Relaxed structures from a DFT study of Cu on Nb's site at the coherent twin boundary on (112) in Nb (Im-3m)

They can include metastable forms and reference structures, such as a clean host or a free molecule. Learned potentials proposed many of the starting structures, and made any amorphous part.

A guest at one site (CuNb155), relaxed in r2SCAN with the slip held:
156
Lattice="0 -9.3442 0 8.5832 4.6721 0 0 0 35.1298" pbc="T T T"
Nb 0.502 -7.008 0.674
Nb 3.362 -7.008 0.679
Nb 0.512 -2.336 0.675
Nb 3.369 -2.336 0.675
Nb 6.224 -2.336 0.675
Nb 6.232 2.336 0.673
Nb 2.415 -4.675 2.025
Nb 5.282 -4.679 2.019
Nb 8.142 -4.673 2.018
Nb 2.415 0.003 2.025
Nb 5.282 0.007 2.019
Nb 8.142 0.001 2.018
Nb 1.44 -7.008 3.39
Nb 1.47 -2.336 3.38
Nb 4.33 -2.336 3.369
Nb 7.17 -2.336 3.365
Nb 4.32 2.336 3.361
Nb 7.184 2.336 3.376
Nb 0.495 -4.676 4.735
Nb 3.351 -4.682 4.741
Nb 6.218 -4.672 4.73
Nb 0.495 0.004 4.735
Nb 3.351 0.01 4.741
Nb 6.218 -0.001 4.73
Nb 2.402 -2.336 6.04
Nb 2.381 -7.008 6.099
Nb 5.244 -2.336 6.063
Nb 8.096 -2.336 6.086
Nb 5.219 2.336 6.065
Nb 8.124 2.336 6.065
Nb 1.418 -4.692 7.386
Nb 4.286 -4.683 7.405
Nb 7.15 -4.691 7.38
Nb 1.418 0.02 7.386
Nb 4.286 0.01 7.405
Nb 7.15 0.018 7.38
Cu 0.573 -7.008 8.691
Nb 3.408 -2.336 8.749
Nb 6.315 -2.336 8.74
Nb 3.424 -7.008 8.793
Nb 0.594 -2.336 8.762
Nb 6.342 2.336 8.765
Nb 2.027 -4.733 10.089
Nb 4.895 -4.668 10.114
Nb 7.759 -4.615 10.085
Nb 7.759 -0.057 10.085
Nb 4.895 -0.004 10.114
Nb 2.027 0.061 10.089
Nb 0.045 -7.008 11.429
Nb 2.93 -7.008 11.549
Nb 0.019 -2.336 11.47
Nb 2.865 -2.336 11.485
Nb 5.736 -2.336 11.471
Nb 5.759 2.336 11.498
Nb 0.951 -4.698 12.786
Nb 3.826 -4.662 12.815
Nb 6.698 -4.65 12.802
Nb 0.951 0.026 12.786
Nb 3.826 -0.01 12.815
Nb 6.698 -0.022 12.802
Nb 1.924 -2.336 14.137
Nb 7.667 2.336 14.143
Nb 1.933 -7.008 14.155
Nb 4.786 -2.336 14.16
Nb 7.651 -2.336 14.172
Nb 4.821 2.336 14.17
Nb 0.029 -4.679 15.499
Nb 2.891 -4.672 15.502
Nb 5.757 -4.666 15.513
Nb 0.029 0.007 15.499
Nb 2.891 0 15.502
Nb 5.757 -0.006 15.513
Nb 0.988 -7.008 16.858
Nb 3.856 -7.008 16.863
Nb 0.978 -2.336 16.851
Nb 3.833 -2.336 16.861
Nb 6.695 -2.336 16.869
Nb 6.706 2.336 16.857
Nb 1.927 -4.672 18.205
Nb 4.787 -4.672 18.216
Nb 7.649 -4.672 18.212
Nb 1.927 0 18.205
Nb 4.787 0 18.216
Nb 7.649 0 18.212
Nb 0.013 -7.008 19.558
Nb 2.873 -7.008 19.552
Nb 0.008 -2.336 19.555
Nb 2.869 -2.336 19.553
Nb 5.733 -2.336 19.56
Nb 5.733 2.336 19.564
Nb 0.963 -4.671 20.911
Nb 3.823 -4.672 20.914
Nb 6.686 -4.672 20.916
Nb 0.963 -0.001 20.911
Nb 3.823 0 20.914
Nb 6.686 0 20.916
Nb 1.92 -7.008 22.268
Nb 1.918 -2.336 22.267
Nb 4.78 -2.336 22.269
Nb 7.644 -2.336 22.27
Nb 4.779 2.336 22.273
Nb 7.64 2.336 22.272
Nb 0.034 -4.672 23.615
Nb 2.893 -4.671 23.614
Nb 5.755 -4.671 23.616
Nb 0.034 0 23.615
Nb 2.893 -0.001 23.614
Nb 5.755 -0.001 23.616
Nb 0.977 -7.008 24.939
Nb 3.838 -7.008 24.94
Nb 0.977 -2.336 24.938
Nb 3.838 -2.336 24.939
Nb 6.699 -2.336 24.941
Nb 6.7 2.336 24.942
Nb 1.819 -4.672 26.324
Nb 4.681 -4.671 26.324
Nb 7.542 -4.672 26.324
Nb 1.819 0 26.324
Nb 4.681 -0.001 26.324
Nb 7.542 0 26.324
Nb 0.395 -7.008 27.689
Nb 3.258 -7.008 27.688
Nb 0.397 -2.336 27.689
Nb 3.258 -2.336 27.691
Nb 6.118 -2.336 27.691
Nb 6.118 2.336 27.689
Nb 2.418 -4.672 29.072
Nb 5.278 -4.672 29.072
Nb 8.14 -4.672 29.072
Nb 2.418 0 29.072
Nb 5.278 0 29.072
Nb 8.14 0 29.072
Nb 1.476 -7.008 30.396
Nb 1.475 -2.336 30.398
Nb 4.336 -2.336 30.399
Nb 7.198 -2.336 30.398
Nb 4.337 2.336 30.397
Nb 7.198 2.336 30.396
Nb 0.503 -4.672 31.745
Nb 3.363 -4.673 31.745
Nb 6.224 -4.673 31.743
Nb 0.503 0 31.745
Nb 3.363 0 31.745
Nb 6.224 0.001 31.743
Nb 2.407 -7.008 33.101
Nb 2.412 -2.336 33.101
Nb 5.269 -2.336 33.1
Nb 8.129 -2.336 33.098
Nb 5.27 2.336 33.098
Nb 8.133 2.336 33.099
Nb 1.454 -4.673 34.457
Nb 4.314 -4.675 34.454
Nb 7.177 -4.675 34.452
Nb 1.454 0.001 34.457
Nb 4.314 0.003 34.454
Nb 7.177 0.003 34.452

A guest at one site (CuNb155), relaxed in r2SCAN with the slip held:
156
Lattice="0 -9.3442 0 8.5832 4.6721 0 0 0 35.1298" pbc="T T T"
Nb 0.493 -7.004 0.666
Nb 3.353 -7.009 0.669
Nb 0.493 -2.341 0.666
Nb 3.353 -2.335 0.669
Nb 6.213 -2.328 0.677
Nb 6.213 2.328 0.677
Nb 2.417 -4.672 2.011
Nb 5.275 -4.672 2.011
Nb 8.127 -4.672 2.003
Nb 2.41 0 2.031
Nb 5.283 0 2.017
Nb 8.133 0 2.032
Nb 1.46 -7.005 3.369
Nb 1.46 -2.339 3.369
Nb 4.322 -2.339 3.39
Nb 7.191 -2.347 3.391
Nb 4.322 2.339 3.39
Nb 7.191 2.347 3.391
Nb 0.523 -4.672 4.735
Nb 3.392 -4.672 4.706
Nb 6.255 -4.672 4.732
Nb 0.513 0 4.685
Nb 3.353 0 4.735
Nb 6.2 0 4.74
Nb 2.406 -7.001 6.051
Nb 5.278 -2.356 6.083
Nb 2.406 -2.343 6.051
Nb 8.143 -2.346 6.062
Nb 8.143 2.346 6.062
Nb 5.278 2.356 6.083
Cu 1.514 0 7.252
Nb 1.455 -4.672 7.373
Nb 4.302 -4.672 7.377
Nb 7.276 -4.672 7.442
Nb 4.304 0 7.374
Nb 7.203 0 7.385
Nb 0.607 -7.057 8.731
Nb 0.607 -2.287 8.731
Nb 3.447 -7.011 8.755
Nb 3.447 -2.333 8.755
Nb 6.317 -2.339 8.764
Nb 6.317 2.339 8.764
Nb 1.99 -4.672 10.094
Nb 4.826 -4.672 10.146
Nb 1.926 0 10.051
Nb 4.868 0 10.079
Nb 7.747 0 10.113
Nb 7.615 -4.672 10.212
Nb 2.824 -7.054 11.468
Nb 2.824 -2.29 11.468
Nb 5.69 -2.323 11.498
Nb 8.564 -2.341 11.472
Nb 5.69 2.323 11.498
Nb 8.564 2.341 11.472
Nb 0.94 -4.672 12.807
Nb 3.785 -4.672 12.814
Nb 6.637 -4.672 12.842
Nb 0.937 0 12.801
Nb 3.805 0 12.8
Nb 6.667 0 12.824
Nb 1.925 -7.018 14.148
Nb 1.925 -2.327 14.148
Nb 4.776 -2.324 14.156
Nb 7.646 -2.33 14.163
Nb 4.776 2.324 14.156
Nb 7.646 2.33 14.163
Nb 0.03 -4.672 15.509
Nb 2.89 -4.672 15.493
Nb 5.75 -4.672 15.506
Nb 0.026 0 15.515
Nb 2.884 0 15.509
Nb 5.749 0 15.517
Nb 0.99 -7.008 16.863
Nb 3.85 -7.01 16.861
Nb 0.99 -2.336 16.863
Nb 3.85 -2.334 16.861
Nb 6.714 -2.336 16.87
Nb 6.714 2.336 16.87
Nb 1.945 -4.672 18.204
Nb 4.804 -4.672 18.207
Nb 7.665 -4.672 18.218
Nb 1.941 0 18.213
Nb 4.804 0 18.214
Nb 7.668 0 18.214
Nb 0.036 -7.007 19.562
Nb 2.895 -7.006 19.554
Nb 0.036 -2.338 19.562
Nb 2.895 -2.338 19.554
Nb 5.756 -2.335 19.558
Nb 5.756 2.335 19.558
Nb 0.992 -4.672 20.915
Nb 3.852 -4.672 20.911
Nb 6.713 -4.672 20.913
Nb 0.992 0 20.916
Nb 3.853 0 20.912
Nb 6.715 0 20.916
Nb 1.948 -7.008 22.269
Nb 1.948 -2.336 22.269
Nb 4.808 -2.337 22.269
Nb 7.67 -2.336 22.272
Nb 4.808 2.337 22.269
Nb 7.67 2.336 22.272
Nb 0.059 -4.672 23.617
Nb 2.92 -4.672 23.614
Nb 5.782 -4.672 23.614
Nb 0.061 0 23.616
Nb 2.921 0 23.613
Nb 5.781 0 23.616
Nb 1.001 -7.007 24.943
Nb 3.863 -7.008 24.941
Nb 1.001 -2.337 24.943
Nb 3.863 -2.336 24.941
Nb 6.723 -2.337 24.943
Nb 6.723 2.337 24.943
Nb 1.837 -4.672 26.323
Nb 4.698 -4.672 26.321
Nb 7.559 -4.672 26.323
Nb 1.835 0 26.323
Nb 4.698 0 26.323
Nb 7.559 0 26.323
Nb 0.386 -7.009 27.689
Nb 3.247 -7.008 27.686
Nb 0.386 -2.335 27.689
Nb 3.247 -2.337 27.686
Nb 6.107 -2.337 27.687
Nb 6.107 2.337 27.687
Nb 2.402 -4.672 29.074
Nb 5.262 -4.672 29.077
Nb 8.122 -4.672 29.076
Nb 2.402 0 29.07
Nb 5.263 0 29.074
Nb 8.124 0 29.073
Nb 1.456 -7.007 30.397
Nb 1.456 -2.337 30.397
Nb 4.317 -2.335 30.397
Nb 7.177 -2.336 30.398
Nb 4.317 2.335 30.397
Nb 7.177 2.336 30.398
Nb 0.48 -4.672 31.745
Nb 3.345 -4.672 31.742
Nb 6.205 -4.672 31.746
Nb 0.479 0 31.741
Nb 3.342 0 31.739
Nb 6.201 0 31.742
Nb 2.386 -7.009 33.094
Nb 2.386 -2.335 33.094
Nb 5.246 -2.334 33.097
Nb 8.109 -2.334 33.099
Nb 5.246 2.334 33.097
Nb 8.109 2.334 33.099
Nb 1.439 -4.672 34.451
Nb 4.3 -4.672 34.455
Nb 7.159 -4.672 34.466
Nb 1.438 0 34.452
Nb 4.293 0 34.463
Nb 7.155 0 34.458

A guest at one site (CuNb155), relaxed in r2SCAN with the slip held:
156
Lattice="0 -9.3442 0 8.5832 4.6721 0 0 0 35.1298" pbc="T T T"
Nb 0.5 -7.008 0.664
Nb 3.359 -7.008 0.686
Nb 0.507 -2.336 0.681
Nb 3.367 -2.336 0.674
Nb 6.226 -2.336 0.671
Nb 6.236 2.336 0.659
Nb 2.413 -4.672 2.023
Nb 5.271 -4.676 2.031
Nb 8.151 -4.66 2.029
Nb 2.413 0 2.023
Nb 5.271 0.004 2.031
Nb 8.151 -0.012 2.029
Nb 4.327 -2.336 3.344
Nb 1.474 -7.008 3.382
Nb 1.463 -2.336 3.387
Nb 7.188 -2.336 3.375
Nb 4.305 2.336 3.376
Nb 7.149 2.336 3.367
Nb 0.505 -4.686 4.722
Nb 3.355 -4.687 4.718
Nb 6.226 -4.667 4.725
Nb 0.505 0.014 4.722
Nb 3.355 0.015 4.718
Nb 6.226 -0.005 4.725
Nb 5.215 -2.336 6.033
Nb 5.228 2.336 6.048
Cu 2.396 -7.008 6.072
Nb 2.386 -2.336 6.054
Nb 8.12 -2.336 6.055
Nb 8.133 2.336 6.06
Nb 1.433 -4.67 7.354
Nb 4.268 -4.705 7.365
Nb 7.146 -4.679 7.365
Nb 1.433 -0.002 7.354
Nb 4.268 0.033 7.365
Nb 7.146 0.007 7.365
Nb 0.598 -7.008 8.719
Nb 3.452 -7.008 8.741
Nb 3.445 -2.336 8.731
Nb 6.34 -2.336 8.735
Nb 6.289 2.336 8.745
Nb 0.569 -2.336 8.772
Nb 2.025 -4.679 10.1
Nb 4.883 -4.667 10.09
Nb 7.755 -4.669 10.098
Nb 2.025 0.007 10.1
Nb 4.883 -0.005 10.09
Nb 7.755 -0.004 10.098
Nb 0.019 -7.008 11.484
Nb 2.877 -7.008 11.486
Nb 0.005 -2.336 11.496
Nb 2.869 -2.336 11.477
Nb 5.739 -2.336 11.477
Nb 5.73 2.336 11.492
Nb 0.957 -4.675 12.812
Nb 3.82 -4.672 12.808
Nb 6.68 -4.664 12.807
Nb 0.957 0.003 12.812
Nb 3.82 0 12.808
Nb 6.68 -0.009 12.807
Nb 4.794 -2.336 14.148
Nb 1.936 -7.008 14.152
Nb 1.933 -2.336 14.152
Nb 7.653 -2.336 14.156
Nb 4.797 2.336 14.154
Nb 7.653 2.336 14.151
Nb 0.028 -4.675 15.511
Nb 2.889 -4.672 15.511
Nb 5.75 -4.671 15.508
Nb 0.028 0.002 15.511
Nb 2.889 0 15.511
Nb 5.75 -0.001 15.508
Nb 0.983 -7.008 16.867
Nb 3.845 -7.008 16.865
Nb 0.983 -2.336 16.865
Nb 3.843 -2.336 16.865
Nb 6.704 -2.336 16.868
Nb 6.706 2.336 16.865
Nb 1.929 -4.672 18.214
Nb 4.79 -4.672 18.213
Nb 7.652 -4.672 18.213
Nb 1.929 -0.001 18.214
Nb 4.79 0 18.213
Nb 7.652 0 18.213
Nb 0.015 -7.008 19.561
Nb 2.876 -7.008 19.561
Nb 0.015 -2.336 19.561
Nb 2.876 -2.336 19.563
Nb 5.737 -2.336 19.562
Nb 5.736 2.336 19.56
Nb 0.97 -4.672 20.918
Nb 3.832 -4.672 20.918
Nb 6.692 -4.672 20.916
Nb 0.97 0 20.918
Nb 3.832 0 20.918
Nb 6.692 0 20.916
Nb 1.926 -7.008 22.272
Nb 1.926 -2.336 22.274
Nb 4.788 -2.336 22.273
Nb 7.649 -2.336 22.272
Nb 4.787 2.336 22.273
Nb 7.648 2.336 22.273
Nb 0.038 -4.672 23.619
Nb 2.899 -4.672 23.619
Nb 5.761 -4.672 23.619
Nb 0.038 0 23.619
Nb 2.899 0 23.619
Nb 5.761 0 23.619
Nb 0.981 -7.008 24.944
Nb 3.842 -7.008 24.944
Nb 0.983 -2.336 24.944
Nb 3.844 -2.336 24.945
Nb 6.703 -2.336 24.944
Nb 6.704 2.336 24.945
Nb 1.825 -4.673 26.327
Nb 4.686 -4.671 26.327
Nb 7.547 -4.672 26.327
Nb 1.825 0.001 26.327
Nb 4.686 -0.001 26.327
Nb 7.547 0 26.327
Nb 0.395 -7.008 27.696
Nb 3.256 -7.008 27.689
Nb 0.396 -2.336 27.691
Nb 3.256 -2.336 27.693
Nb 6.118 -2.336 27.694
Nb 6.117 2.336 27.692
Nb 2.416 -4.672 29.076
Nb 5.277 -4.672 29.076
Nb 8.138 -4.673 29.076
Nb 2.416 -0.001 29.076
Nb 5.277 0 29.076
Nb 8.138 0.001 29.076
Nb 1.472 -7.008 30.399
Nb 1.473 -2.336 30.401
Nb 4.335 -2.336 30.402
Nb 7.197 -2.336 30.403
Nb 4.334 2.336 30.399
Nb 7.194 2.336 30.4
Nb 0.501 -4.671 31.745
Nb 3.361 -4.672 31.747
Nb 6.221 -4.674 31.747
Nb 0.501 -0.001 31.745
Nb 3.361 0 31.747
Nb 6.221 0.002 31.747
Nb 2.406 -7.008 33.105
Nb 2.411 -2.336 33.103
Nb 5.268 -2.336 33.102
Nb 8.125 -2.336 33.11
Nb 5.268 2.336 33.108
Nb 8.13 2.336 33.102
Nb 1.451 -4.673 34.458
Nb 4.311 -4.673 34.459
Nb 7.176 -4.676 34.461
Nb 1.451 0.001 34.458
Nb 4.311 0.001 34.459
Nb 7.176 0.004 34.461

A guest at one site (CuNb155), relaxed in r2SCAN with the slip held:
156
Lattice="0 -9.3442 0 8.5832 4.6721 0 0 0 35.1298" pbc="T T T"
Nb 0.507 -7.019 0.668
Nb 3.359 -7.019 0.669
Nb 0.507 -2.325 0.668
Nb 3.359 -2.325 0.669
Nb 6.229 -2.344 0.676
Nb 6.229 2.344 0.676
Nb 2.411 -4.672 2.001
Nb 5.244 -4.672 1.995
Nb 8.145 -4.672 2.006
Cu 2.41 0 2.005
Nb 5.264 0 1.999
Nb 8.162 0 2.013
Nb 1.455 -7.021 3.339
Nb 1.455 -2.323 3.339
Nb 4.301 -2.319 3.343
Nb 7.17 -2.33 3.341
Nb 4.301 2.319 3.343
Nb 7.17 2.33 3.341
Nb 0.489 -4.672 4.709
Nb 3.349 -4.672 4.68
Nb 6.242 -4.672 4.7
Nb 0.508 0 4.684
Nb 3.347 0 4.685
Nb 6.214 0 4.689
Nb 2.387 -7.01 6.027
Nb 2.387 -2.334 6.027
Nb 5.237 -2.328 6.023
Nb 8.115 -2.336 6.025
Nb 5.237 2.328 6.023
Nb 8.115 2.336 6.025
Nb 1.443 0 7.341
Nb 1.437 -4.672 7.359
Nb 4.299 -4.672 7.35
Nb 7.152 -4.672 7.37
Nb 4.301 0 7.365
Nb 7.161 0 7.363
Nb 0.598 -7.009 8.74
Nb 3.457 -7.008 8.74
Nb 0.598 -2.335 8.74
Nb 3.457 -2.336 8.74
Nb 6.318 -2.339 8.736
Nb 6.318 2.339 8.736
Nb 2.027 -4.672 10.108
Nb 4.89 -4.672 10.101
Nb 7.751 -4.672 10.104
Nb 2.029 0 10.102
Nb 4.894 0 10.102
Nb 7.753 0 10.103
Nb 0.009 -7.009 11.488
Nb 2.871 -7.009 11.488
Nb 0.009 -2.335 11.488
Nb 2.871 -2.335 11.488
Nb 5.732 -2.337 11.489
Nb 5.732 2.337 11.489
Nb 0.953 -4.672 12.814
Nb 3.816 -4.672 12.814
Nb 6.676 -4.672 12.815
Nb 0.955 0 12.812
Nb 3.817 0 12.815
Nb 6.676 0 12.813
Nb 1.929 -7.008 14.159
Nb 1.929 -2.336 14.159
Nb 4.79 -2.336 14.16
Nb 7.651 -2.337 14.16
Nb 4.79 2.336 14.16
Nb 7.651 2.337 14.16
Nb 0.025 -4.672 15.515
Nb 2.886 -4.672 15.516
Nb 5.748 -4.672 15.516
Nb 0.026 0 15.515
Nb 2.886 0 15.516
Nb 5.747 0 15.515
Nb 0.981 -7.008 16.871
Nb 3.842 -7.008 16.871
Nb 0.981 -2.336 16.871
Nb 3.842 -2.336 16.871
Nb 6.703 -2.336 16.872
Nb 6.703 2.336 16.872
Nb 1.928 -4.672 18.219
Nb 4.79 -4.672 18.219
Nb 7.651 -4.672 18.219
Nb 1.928 0 18.22
Nb 4.789 0 18.22
Nb 7.65 0 18.219
Nb 0.015 -7.008 19.568
Nb 2.876 -7.008 19.567
Nb 0.015 -2.336 19.568
Nb 2.876 -2.336 19.567
Nb 5.737 -2.336 19.568
Nb 5.737 2.336 19.568
Nb 0.972 -4.672 20.923
Nb 3.832 -4.672 20.923
Nb 6.693 -4.672 20.923
Nb 0.97 0 20.924
Nb 3.832 0 20.924
Nb 6.693 0 20.923
Nb 1.928 -7.008 22.279
Nb 1.928 -2.336 22.279
Nb 4.789 -2.336 22.28
Nb 7.65 -2.336 22.28
Nb 4.789 2.336 22.28
Nb 7.65 2.336 22.28
Nb 0.042 -4.672 23.625
Nb 2.903 -4.672 23.626
Nb 5.763 -4.672 23.626
Nb 0.04 0 23.627
Nb 2.902 0 23.624
Nb 5.763 0 23.625
Nb 0.985 -7.008 24.95
Nb 3.847 -7.009 24.951
Nb 0.985 -2.336 24.95
Nb 3.847 -2.335 24.951
Nb 6.708 -2.336 24.951
Nb 6.708 2.336 24.951
Nb 1.828 -4.672 26.335
Nb 4.69 -4.672 26.335
Nb 7.552 -4.672 26.337
Nb 1.828 0 26.33
Nb 4.69 0 26.334
Nb 7.55 0 26.332
Nb 0.397 -7.006 27.698
Nb 3.258 -7.01 27.701
Nb 0.397 -2.338 27.698
Nb 3.258 -2.335 27.701
Nb 6.118 -2.334 27.699
Nb 6.118 2.334 27.699
Nb 2.418 -4.672 29.084
Nb 5.279 -4.672 29.084
Nb 8.136 -4.672 29.092
Nb 2.417 0 29.084
Nb 5.279 0 29.091
Nb 8.141 0 29.083
Nb 1.474 -7.008 30.408
Nb 1.474 -2.336 30.408
Nb 4.334 -2.335 30.411
Nb 7.198 -2.333 30.41
Nb 4.334 2.335 30.411
Nb 7.198 2.333 30.41
Nb 0.494 0 31.745
Nb 6.229 0 31.74
Nb 0.503 -4.672 31.758
Nb 3.362 -4.672 31.753
Nb 6.221 -4.672 31.75
Nb 3.356 0 31.768
Nb 2.399 -7.01 33.111
Nb 2.399 -2.334 33.111
Nb 5.257 -2.333 33.122
Nb 8.134 -2.347 33.115
Nb 5.257 2.333 33.122
Nb 8.134 2.347 33.115
Nb 4.318 -4.672 34.438
Nb 1.458 -4.672 34.469
Nb 7.177 -4.672 34.458
Nb 1.461 0 34.47
Nb 4.299 0 34.472
Nb 7.14 0 34.451

A guest at one site (CuNb155), relaxed in r2SCAN with the slip held:
156
Lattice="0 -9.3442 0 8.5832 4.6721 0 0 0 35.1298" pbc="T T T"
Nb 3.331 -2.336 0.649
Cu 0.498 -7.008 0.657
Nb 3.35 -7.008 0.656
Nb 0.498 -2.336 0.657
Nb 6.229 -2.336 0.658
Nb 6.248 2.336 0.665
Nb 2.399 -4.683 1.987
Nb 5.263 -4.68 1.986
Nb 8.134 -4.661 1.99
Nb 2.399 0.011 1.987
Nb 5.263 0.008 1.986
Nb 8.134 -0.011 1.99
Nb 1.438 -7.008 3.327
Nb 1.446 -2.336 3.33
Nb 4.342 -2.336 3.347
Nb 7.187 -2.336 3.323
Nb 4.307 2.336 3.339
Nb 7.169 2.336 3.358
Nb 0.501 -4.674 4.685
Nb 3.349 -4.682 4.68
Nb 6.227 -4.671 4.677
Nb 0.501 0.002 4.685
Nb 3.349 0.01 4.68
Nb 6.227 -0.001 4.677
Nb 2.386 -7.008 6.041
Nb 2.382 -2.336 6.032
Nb 5.236 -2.336 6.044
Nb 8.107 -2.336 6.019
Nb 5.245 2.336 6.035
Nb 8.105 2.336 6.036
Nb 1.441 -4.672 7.36
Nb 4.301 -4.67 7.357
Nb 7.164 -4.673 7.357
Nb 1.441 0 7.36
Nb 4.301 -0.002 7.357
Nb 7.164 0.001 7.357
Nb 0.598 -7.008 8.738
Nb 3.458 -7.008 8.733
Nb 0.594 -2.336 8.742
Nb 3.456 -2.336 8.741
Nb 6.318 -2.336 8.733
Nb 6.317 2.336 8.742
Nb 2.029 -4.672 10.109
Nb 4.892 -4.671 10.106
Nb 7.752 -4.67 10.106
Nb 2.029 0 10.109
Nb 4.892 -0.002 10.106
Nb 7.752 -0.002 10.106
Nb 0.012 -7.008 11.489
Nb 2.873 -7.008 11.489
Nb 0.009 -2.336 11.491
Nb 2.872 -2.336 11.491
Nb 5.733 -2.336 11.49
Nb 5.732 2.336 11.491
Nb 0.954 -4.673 12.816
Nb 3.815 -4.672 12.817
Nb 6.676 -4.671 12.816
Nb 0.954 0 12.816
Nb 3.815 0 12.817
Nb 6.676 -0.001 12.816
Nb 1.929 -7.008 14.162
Nb 1.929 -2.336 14.162
Nb 4.79 -2.336 14.162
Nb 7.651 -2.336 14.162
Nb 4.789 2.336 14.163
Nb 7.651 2.336 14.161
Nb 0.025 -4.672 15.518
Nb 2.885 -4.672 15.518
Nb 5.746 -4.672 15.517
Nb 0.025 0 15.518
Nb 2.885 0 15.518
Nb 5.746 0 15.517
Nb 0.981 -7.008 16.874
Nb 3.842 -7.008 16.875
Nb 0.98 -2.336 16.873
Nb 3.842 -2.336 16.874
Nb 6.703 -2.336 16.874
Nb 6.703 2.336 16.873
Nb 1.928 -4.672 18.222
Nb 4.79 -4.672 18.222
Nb 7.651 -4.672 18.222
Nb 1.928 0 18.222
Nb 4.79 0 18.222
Nb 7.651 0 18.222
Nb 0.015 -7.008 19.57
Nb 2.876 -7.008 19.57
Nb 0.015 -2.336 19.571
Nb 2.876 -2.336 19.57
Nb 5.737 -2.336 19.569
Nb 5.737 2.336 19.57
Nb 0.971 -4.672 20.926
Nb 3.833 -4.672 20.927
Nb 6.694 -4.672 20.926
Nb 0.971 0 20.926
Nb 3.833 0 20.927
Nb 6.694 0 20.926
Nb 1.928 -7.008 22.282
Nb 1.928 -2.336 22.282
Nb 4.79 -2.336 22.281
Nb 7.65 -2.336 22.282
Nb 4.79 2.336 22.282
Nb 7.651 2.336 22.282
Nb 0.042 -4.673 23.628
Nb 2.904 -4.673 23.628
Nb 5.764 -4.672 23.627
Nb 0.042 0 23.628
Nb 2.904 0.001 23.628
Nb 5.764 0 23.627
Nb 0.984 -7.008 24.954
Nb 3.846 -7.008 24.954
Nb 0.987 -2.336 24.953
Nb 3.847 -2.336 24.953
Nb 6.706 -2.336 24.955
Nb 6.707 2.336 24.953
Nb 1.827 -4.674 26.337
Nb 4.687 -4.674 26.337
Nb 7.55 -4.672 26.335
Nb 1.827 0.002 26.337
Nb 4.687 0.002 26.337
Nb 7.55 0 26.335
Nb 0.398 -7.008 27.705
Nb 3.261 -7.008 27.711
Nb 0.402 -2.336 27.702
Nb 3.262 -2.336 27.702
Nb 6.121 -2.336 27.71
Nb 6.123 2.336 27.703
Nb 2.415 -4.671 29.087
Nb 5.278 -4.675 29.087
Nb 8.138 -4.672 29.083
Nb 2.415 -0.001 29.087
Nb 5.278 0.003 29.087
Nb 8.138 0 29.083
Nb 1.472 -7.008 30.425
Nb 1.475 -2.336 30.408
Nb 4.334 -2.336 30.408
Nb 7.193 -2.336 30.403
Nb 4.343 2.336 30.4
Nb 7.197 2.336 30.412
Nb 0.495 -4.674 31.759
Nb 3.352 -4.673 31.767
Nb 6.231 -4.662 31.764
Nb 0.495 0.002 31.759
Nb 3.352 0.001 31.767
Nb 6.231 -0.01 31.764
Nb 2.392 -7.008 33.12
Nb 2.411 -2.336 33.085
Nb 5.272 -2.336 33.105
Nb 8.141 -2.336 33.117
Nb 5.237 2.336 33.097
Nb 8.133 2.336 33.114
Nb 1.445 -4.683 34.454
Nb 4.316 -4.664 34.458
Nb 7.181 -4.661 34.457
Nb 1.445 0.011 34.454
Nb 4.316 -0.008 34.458
Nb 7.181 -0.011 34.457
